Relaxed surfaces of CuIrO4 (Cmmm)

Miller indices refer to the conventional cell with roughly a = 6.3 Å, b = 6.5 Å, c = 3.1 Å. A slab's termination, or an adsorbate's site, needn't be the most stable one. Unless it was free, the lattice is the bulk crystal's, which may come from another functional.

A (010) slab (4 Cu, 4 Ir and 16 O atoms), relaxed in r2SCAN:
24
Lattice="3.1056 0 0 0 6.2498 0 0 0 26.2483" pbc="T T F"
O 0 3.125 7.097
O 1.553 1.239 8.189
O 1.553 5.011 8.189
Ir 1.553 3.125 8.289
Cu 0 0 8.37
O 0 3.125 9.515
O 0 0 10.375
O 1.553 1.855 11.529
Cu 0 3.125 11.481
O 1.553 4.395 11.529
Ir 1.553 0 11.592
O 0 0 12.811
O 0 3.125 13.438
O 1.553 1.27 14.719
Ir 1.553 3.125 14.656
O 1.553 4.98 14.719
Cu 0 0 14.768
O 0 3.125 15.874
O 0 0 16.733
Cu 0 3.125 17.879
Ir 1.553 0 17.959
O 1.553 1.886 18.059
O 1.553 4.364 18.059
O 0 0 19.151

A (010) slab with H added as an adsorbate (8 Cu, 1 H, 8 Ir and 32 O atoms, net moment 0.6 μB), relaxed in r2SCAN with the first 24 atoms held:
49
Lattice="6.2113 0 0 0 6.2498 0 0 0 26.2483" pbc="T T F"
O 0 3.125 5.847
O 3.106 3.125 5.847
O 1.553 1.239 6.939
O 4.658 1.239 6.939
O 1.553 5.011 6.939
O 4.658 5.011 6.939
Ir 1.553 3.125 7.039
Ir 4.658 3.125 7.039
Cu 0 0 7.12
Cu 3.106 0 7.12
O 0 3.125 8.265
O 3.106 3.125 8.265
O 0 0 9.125
O 3.106 0 9.125
Cu 0 3.125 10.231
Cu 3.106 3.125 10.231
Ir 1.553 0 10.342
Ir 4.658 0 10.342
O 1.553 1.855 10.279
O 4.658 1.855 10.279
O 1.553 4.395 10.279
O 4.658 4.395 10.279
O 0 0 11.561
O 3.106 0 11.561
O 0 3.115 12.192
O 3.106 3.116 12.194
Ir 1.553 3.12 13.412
Ir 4.658 3.12 13.412
O 1.553 1.263 13.487
O 4.658 1.263 13.487
O 1.553 4.977 13.47
O 4.658 4.977 13.47
Cu 0 6.243 13.52
Cu 3.106 6.244 13.489
O 0 3.128 14.63
O 3.106 3.128 14.641
O 0 6.227 15.486
O 3.106 6.225 15.46
Cu 0 3.095 16.607
Cu 3.106 3.103 16.637
Ir 1.59 6.232 16.684
Ir 4.622 6.232 16.684
O 1.551 1.865 16.83
O 4.66 1.865 16.83
O 1.541 4.346 16.865
O 4.67 4.346 16.865
O 3.106 6.235 17.897
O 0 0.032 18.012
H 0 5.483 18.557

A (010) slab with H added as an adsorbate (8 Cu, 1 H, 8 Ir and 32 O atoms, net moment 0.8 μB), relaxed in r2SCAN with the first 24 atoms held:
49
Lattice="6.2113 0 0 0 6.2498 0 0 0 26.2483" pbc="T T F"
O 0 3.125 5.847
O 3.106 3.125 5.847
O 1.553 1.239 6.939
O 4.658 1.239 6.939
O 1.553 5.011 6.939
O 4.658 5.011 6.939
Ir 1.553 3.125 7.039
Ir 4.658 3.125 7.039
Cu 0 0 7.12
Cu 3.106 0 7.12
O 0 3.125 8.265
O 3.106 3.125 8.265
O 0 0 9.125
O 3.106 0 9.125
Cu 0 3.125 10.231
Cu 3.106 3.125 10.231
Ir 1.553 0 10.342
Ir 4.658 0 10.342
O 1.553 1.855 10.279
O 4.658 1.855 10.279
O 1.553 4.395 10.279
O 4.658 4.395 10.279
O 0 0 11.561
O 3.106 0 11.561
O 0 3.125 12.191
O 3.106 3.125 12.191
Ir 1.553 3.125 13.41
Ir 4.658 3.125 13.41
Cu 0 0 13.526
Cu 3.106 0 13.489
O 1.554 1.267 13.48
O 4.658 1.267 13.48
O 1.554 4.983 13.48
O 4.658 4.983 13.48
O 0 3.125 14.628
O 3.106 3.125 14.633
O 0 0 15.495
O 3.106 0 15.473
Cu 0 3.125 16.614
Cu 3.106 3.125 16.643
Ir 1.597 0 16.691
Ir 4.614 0 16.691
O 1.559 1.892 16.837
O 4.653 1.892 16.837
O 1.559 4.358 16.837
O 4.653 4.358 16.837
O 0 0 17.942
O 3.106 0 17.91
H 0 0 18.901

A (010) slab with O added as an adsorbate (8 Cu, 8 Ir and 33 O atoms, net moment 0.1 μB), relaxed in r2SCAN with the first 24 atoms held:
49
Lattice="6.2113 0 0 0 6.2498 0 0 0 26.2483" pbc="T T F"
O 0 3.125 5.847
O 3.106 3.125 5.847
O 1.553 1.239 6.939
O 4.658 1.239 6.939
O 1.553 5.011 6.939
O 4.658 5.011 6.939
Ir 1.553 3.125 7.039
Ir 4.658 3.125 7.039
Cu 0 0 7.12
Cu 3.106 0 7.12
O 0 3.125 8.265
O 3.106 3.125 8.265
O 0 0 9.125
O 3.106 0 9.125
Cu 0 3.125 10.231
Cu 3.106 3.125 10.231
Ir 1.553 0 10.342
Ir 4.658 0 10.342
O 1.553 1.855 10.279
O 4.658 1.855 10.279
O 1.553 4.395 10.279
O 4.658 4.395 10.279
O 0 0 11.561
O 3.106 0 11.561
O 0.002 3.163 12.19
O 3.104 3.163 12.19
O 1.553 1.287 13.441
O 4.658 1.284 13.433
Ir 1.553 3.144 13.409
Ir 4.658 3.142 13.405
Cu 0 0.027 13.513
Cu 3.105 0.027 13.513
O 1.553 5.001 13.515
O 4.658 4.997 13.512
O 3.111 3.103 14.63
O 6.206 3.103 14.63
O 0.008 0.122 15.474
O 3.097 0.122 15.474
Cu 3.166 3.23 16.578
Cu 6.151 3.23 16.578
O 1.553 4.345 16.625
Ir 4.658 0.11 16.707
Ir 1.553 6.169 16.698
O 4.658 4.478 16.785
O 4.658 1.972 16.884
O 1.553 1.967 16.987
O 0.036 0.022 17.894
O 3.07 0.022 17.894
O 1.553 2.306 18.28

A (010) slab with O added as an adsorbate (8 Cu, 8 Ir and 33 O atoms, net moment 0.2 μB), relaxed in r2SCAN with the first 24 atoms held:
49
Lattice="6.2113 0 0 0 6.2498 0 0 0 26.2483" pbc="T T F"
O 0 3.125 5.847
O 3.106 3.125 5.847
O 1.553 1.239 6.939
O 4.658 1.239 6.939
O 1.553 5.011 6.939
O 4.658 5.011 6.939
Ir 1.553 3.125 7.039
Ir 4.658 3.125 7.039
Cu 0 0 7.12
Cu 3.106 0 7.12
O 0 3.125 8.265
O 3.106 3.125 8.265
O 0 0 9.125
O 3.106 0 9.125
Cu 0 3.125 10.231
Cu 3.106 3.125 10.231
Ir 1.553 0 10.342
Ir 4.658 0 10.342
O 1.553 1.855 10.279
O 4.658 1.855 10.279
O 1.553 4.395 10.279
O 4.658 4.395 10.279
O 0 0 11.561
O 3.106 0 11.561
O 0 3.159 12.175
O 3.106 3.159 12.175
O 1.553 1.284 13.44
O 4.658 1.28 13.432
Ir 1.553 3.145 13.381
Ir 4.658 3.144 13.386
Cu 0.001 0.031 13.543
Cu 3.104 0.031 13.543
O 1.553 5 13.519
O 4.658 5.001 13.516
O 3.112 3.088 14.596
O 6.205 3.088 14.596
O 0 0.121 15.543
O 3.106 0.121 15.543
Cu 3.175 3.327 16.54
Cu 6.142 3.327 16.54
O 1.553 2.12 16.692
O 1.553 4.47 16.676
O 4.658 4.466 16.732
Ir 1.553 0.038 16.829
Ir 4.658 0.129 16.757
O 4.658 1.974 16.891
O 1.553 1.719 18.003
O 3.173 6.163 17.967
O 6.144 6.163 17.967

A (010) slab with O added as an adsorbate (8 Cu, 8 Ir and 33 O atoms, net moment 1.8 μB), relaxed in r2SCAN with the first 24 atoms held:
49
Lattice="6.2113 0 0 0 6.2498 0 0 0 26.2483" pbc="T T F"
O 0 3.125 5.847
O 3.106 3.125 5.847
O 1.553 1.239 6.939
O 4.658 1.239 6.939
O 1.553 5.011 6.939
O 4.658 5.011 6.939
Ir 1.553 3.125 7.039
Ir 4.658 3.125 7.039
Cu 0 0 7.12
Cu 3.106 0 7.12
O 0 3.125 8.265
O 3.106 3.125 8.265
O 0 0 9.125
O 3.106 0 9.125
Cu 0 3.125 10.231
Cu 3.106 3.125 10.231
Ir 1.553 0 10.342
Ir 4.658 0 10.342
O 1.553 1.855 10.279
O 4.658 1.855 10.279
O 1.553 4.395 10.279
O 4.658 4.395 10.279
O 0 0 11.561
O 3.106 0 11.561
O 0.01 3.125 12.214
O 3.095 3.125 12.214
O 4.658 1.284 13.376
Ir 1.553 3.125 13.435
O 4.658 4.966 13.376
Cu 3.127 0 13.488
Cu 6.19 0 13.488
O 1.553 1.283 13.515
Ir 4.658 3.125 13.462
O 1.553 4.967 13.515
O 0.002 3.125 14.682
O 3.103 3.125 14.682
O 3.24 0 15.362
O 6.077 0 15.362
Ir 4.658 0 16.518
O 4.658 1.909 16.772
Cu -0.001 3.125 16.751
Cu 3.106 3.125 16.751
O 4.658 4.341 16.772
O 1.553 1.744 17.199
O 1.553 4.506 17.199
Ir 1.553 0 17.93
O 3.417 0 17.966
O 5.899 0 17.966
O 1.553 0 19.645

A (010) slab with O added as an adsorbate (8 Cu, 8 Ir and 33 O atoms, net moment 4.5 μB), relaxed in r2SCAN with the first 24 atoms held:
49
Lattice="6.2113 0 0 0 6.2498 0 0 0 26.2483" pbc="T T F"
O 0 3.125 5.847
O 3.106 3.125 5.847
O 1.553 1.239 6.939
O 4.658 1.239 6.939
O 1.553 5.011 6.939
O 4.658 5.011 6.939
Ir 1.553 3.125 7.039
Ir 4.658 3.125 7.039
Cu 0 0 7.12
Cu 3.106 0 7.12
O 0 3.125 8.265
O 3.106 3.125 8.265
O 0 0 9.125
O 3.106 0 9.125
Cu 0 3.125 10.231
Cu 3.106 3.125 10.231
Ir 1.553 0 10.342
Ir 4.658 0 10.342
O 1.553 1.855 10.279
O 4.658 1.855 10.279
O 1.553 4.395 10.279
O 4.658 4.395 10.279
O 0 0 11.561
O 3.106 0 11.561
O 3.121 3.125 12.189
O 6.2 3.125 12.194
O 1.549 1.272 13.406
Ir 1.554 3.125 13.421
Ir 4.661 3.125 13.411
O 1.549 4.977 13.406
Cu 0.003 0 13.514
Cu 3.101 0 13.505
O 4.662 1.275 13.519
O 4.662 4.975 13.519
O 3.086 3.125 14.609
O 0.026 3.125 14.668
O 3.069 0 15.446
O 0.016 0 15.466
O 4.606 1.854 16.609
Cu 0.004 3.125 16.631
Cu 3.092 3.125 16.592
O 4.606 4.395 16.609
Ir 1.548 0 16.688
Ir 4.637 0 16.699
O 1.603 1.862 16.776
O 1.603 4.388 16.776
O 3.131 0 17.89
O 6.172 0 17.884
O 6.081 3.125 18.438

A (010) slab with O added as an adsorbate (8 Cu, 8 Ir and 33 O atoms, net moment 0.1 μB), relaxed in r2SCAN with the first 24 atoms held:
49
Lattice="6.2113 0 0 0 6.2498 0 0 0 26.2483" pbc="T T F"
O 0 3.125 5.847
O 3.106 3.125 5.847
O 1.553 1.239 6.939
O 4.658 1.239 6.939
O 1.553 5.011 6.939
O 4.658 5.011 6.939
Ir 1.553 3.125 7.039
Ir 4.658 3.125 7.039
Cu 0 0 7.12
Cu 3.106 0 7.12
O 0 3.125 8.265
O 3.106 3.125 8.265
O 0 0 9.125
O 3.106 0 9.125
Cu 0 3.125 10.231
Cu 3.106 3.125 10.231
Ir 1.553 0 10.342
Ir 4.658 0 10.342
O 1.553 1.855 10.279
O 4.658 1.855 10.279
O 1.553 4.395 10.279
O 4.658 4.395 10.279
O 0 0 11.561
O 3.106 0 11.561
O 0 3.125 12.194
O 3.106 3.124 12.194
Ir 1.554 3.124 13.414
Ir 4.657 3.124 13.414
Cu 0 0 13.527
Cu 3.105 -0.001 13.487
O 1.552 1.267 13.474
O 4.659 1.267 13.474
O 1.552 4.981 13.477
O 4.659 4.981 13.477
O 0 3.12 14.634
O 3.105 3.124 14.637
O 3.105 0.003 15.451
O 0 6.247 15.496
Cu 0 3.134 16.624
Ir 1.599 0.009 16.692
Ir 4.612 0.009 16.692
Cu 3.105 3.136 16.665
O 1.559 1.898 16.84
O 4.652 1.898 16.84
O 1.555 4.365 16.848
O 4.656 4.365 16.848
O 3.106 6.24 17.899
O 0 0.042 17.978
O 6.21 0.592 19.144

A (010) slab with S added as an adsorbate (8 Cu, 8 Ir, 32 O and 1 S atoms, net moment 0.4 μB), relaxed in r2SCAN with the first 24 atoms held:
49
Lattice="6.2113 0 0 0 6.2498 0 0 0 26.2483" pbc="T T F"
O 0 3.125 5.847
O 3.106 3.125 5.847
O 1.553 1.239 6.939
O 4.658 1.239 6.939
O 1.553 5.011 6.939
O 4.658 5.011 6.939
Ir 1.553 3.125 7.039
Ir 4.658 3.125 7.039
Cu 0 0 7.12
Cu 3.106 0 7.12
O 0 3.125 8.265
O 3.106 3.125 8.265
O 0 0 9.125
O 3.106 0 9.125
Cu 0 3.125 10.231
Cu 3.106 3.125 10.231
Ir 1.553 0 10.342
Ir 4.658 0 10.342
O 1.553 1.855 10.279
O 4.658 1.855 10.279
O 1.553 4.395 10.279
O 4.658 4.395 10.279
O 0 0 11.561
O 3.106 0 11.561
O 0.003 3.177 12.192
O 3.106 3.177 12.193
O 1.546 1.284 13.437
O 4.662 1.292 13.432
Ir 1.552 3.146 13.408
Ir 4.665 3.152 13.403
Cu 3.102 0.033 13.492
Cu 6.209 0.039 13.533
O 4.656 5.01 13.548
O 1.552 5.006 13.554
O 3.113 3.067 14.634
O 6.208 3.116 14.634
O 3.096 0.16 15.468
O 6.196 0.207 15.533
Cu 2.947 3.425 16.486
Cu 0.02 3.414 16.571
Ir 4.636 0.041 16.702
Ir 1.61 0.256 16.703
O 4.564 4.436 16.653
O 1.577 2.132 16.873
O 1.468 4.64 16.92
O 4.93 2.088 17.36
O 3.156 0.184 17.902
O 6.209 0.236 18.168
S 5.655 1.643 18.723

A (010) slab with S added as an adsorbate (8 Cu, 8 Ir, 32 O and 1 S atoms, net moment 2 μB), relaxed in r2SCAN with the first 24 atoms held:
49
Lattice="6.2113 0 0 0 6.2498 0 0 0 26.2483" pbc="T T F"
O 0 3.125 5.847
O 3.106 3.125 5.847
O 1.553 1.239 6.939
O 4.658 1.239 6.939
O 1.553 5.011 6.939
O 4.658 5.011 6.939
Ir 1.553 3.125 7.039
Ir 4.658 3.125 7.039
Cu 0 0 7.12
Cu 3.106 0 7.12
O 0 3.125 8.265
O 3.106 3.125 8.265
O 0 0 9.125
O 3.106 0 9.125
Cu 0 3.125 10.231
Cu 3.106 3.125 10.231
Ir 1.553 0 10.342
Ir 4.658 0 10.342
O 1.553 1.855 10.279
O 4.658 1.855 10.279
O 1.553 4.395 10.279
O 4.658 4.395 10.279
O 0 0 11.561
O 3.106 0 11.561
O 0.013 3.168 12.215
O 3.093 3.168 12.215
O 4.658 1.278 13.443
Ir 4.658 3.147 13.437
Ir 1.553 3.155 13.425
Cu 0.002 0.031 13.491
Cu 3.104 0.031 13.491
O 4.658 5.013 13.546
O 1.553 1.289 13.56
O 1.553 5.011 13.647
O 3.114 3.099 14.672
O 6.203 3.099 14.672
O 3.119 0.188 15.519
O 6.198 0.188 15.519
Cu 3.192 3.442 16.558
Cu 6.124 3.442 16.558
Ir 1.553 0.062 16.738
Ir 4.658 0.302 16.696
O 1.553 4.424 16.699
O 4.658 2.174 16.932
O 4.658 4.734 17.099
O 1.553 2.086 17.531
O 0.352 0.297 18.512
O 2.754 0.297 18.512
S 1.553 1.25 18.873

A (010) slab with S added as an adsorbate (8 Cu, 8 Ir, 32 O and 1 S atoms, net moment 1.4 μB), relaxed in r2SCAN with the first 24 atoms held:
49
Lattice="6.2113 0 0 0 6.2498 0 0 0 26.2483" pbc="T T F"
O 0 3.125 5.847
O 3.106 3.125 5.847
O 1.553 1.239 6.939
O 4.658 1.239 6.939
O 1.553 5.011 6.939
O 4.658 5.011 6.939
Ir 1.553 3.125 7.039
Ir 4.658 3.125 7.039
Cu 0 0 7.12
Cu 3.106 0 7.12
O 0 3.125 8.265
O 3.106 3.125 8.265
O 0 0 9.125
O 3.106 0 9.125
Cu 0 3.125 10.231
Cu 3.106 3.125 10.231
Ir 1.553 0 10.342
Ir 4.658 0 10.342
O 1.553 1.855 10.279
O 4.658 1.855 10.279
O 1.553 4.395 10.279
O 4.658 4.395 10.279
O 0 0 11.561
O 3.106 0 11.561
O 3.102 3.157 12.209
O 6.21 3.156 12.211
Ir 1.549 3.14 13.428
Ir 4.654 3.135 13.429
Cu 0.005 0.022 13.532
Cu 3.113 0.01 13.464
O 1.554 1.28 13.472
O 4.663 1.275 13.463
O 1.55 4.998 13.543
O 4.667 4.996 13.54
O 3.102 3.11 14.67
O 6.201 3.099 14.662
O 3.118 0.106 15.444
O 0.02 0.17 15.535
Cu 6.075 3.325 16.575
Ir 4.559 0.165 16.682
Cu 3.1 3.232 16.678
O 1.571 4.357 16.735
Ir 1.648 6.194 16.652
O 4.559 2.018 16.931
O 4.602 4.576 16.975
O 1.472 1.913 17.267
O 0.08 0.164 18.082
S 0.676 1.548 18.736
O 1.7 1.155 19.669

A (010) slab (8 Cu, 8 Ir and 32 O atoms), relaxed in r2SCAN with the first 24 atoms held:
48
Lattice="6.2113 0 0 0 6.2498 0 0 0 26.2483" pbc="T T F"
O 0 3.125 5.847
O 3.106 3.125 5.847
O 1.553 1.239 6.939
O 4.658 1.239 6.939
O 1.553 5.011 6.939
O 4.658 5.011 6.939
Ir 1.553 3.125 7.039
Ir 4.658 3.125 7.039
Cu 0 0 7.12
Cu 3.106 0 7.12
O 0 3.125 8.265
O 3.106 3.125 8.265
O 0 0 9.125
O 3.106 0 9.125
Cu 0 3.125 10.231
Cu 3.106 3.125 10.231
Ir 1.553 0 10.342
Ir 4.658 0 10.342
O 1.553 1.855 10.279
O 4.658 1.855 10.279
O 1.553 4.395 10.279
O 4.658 4.395 10.279
O 0 0 11.561
O 3.106 0 11.561
O 3.105 3.124 12.186
O 6.21 3.124 12.186
Ir 1.552 3.127 13.404
Ir 4.657 3.127 13.404
Cu 3.104 0.002 13.516
Cu 6.21 0.002 13.516
O 1.552 1.272 13.471
O 4.657 1.272 13.471
O 1.552 4.983 13.462
O 4.657 4.983 13.462
O 3.104 3.132 14.621
O 6.21 3.132 14.621
O 3.103 6.242 15.479
O 6.209 6.242 15.479
Cu 3.1 3.121 16.625
Cu 6.206 3.122 16.626
Ir 1.55 6.247 16.706
Ir 4.656 6.246 16.706
O 1.549 1.884 16.803
O 4.654 1.884 16.8
O 1.549 4.361 16.812
O 4.655 4.361 16.812
O 3.102 -0.001 17.897
O 6.208 0.001 17.898
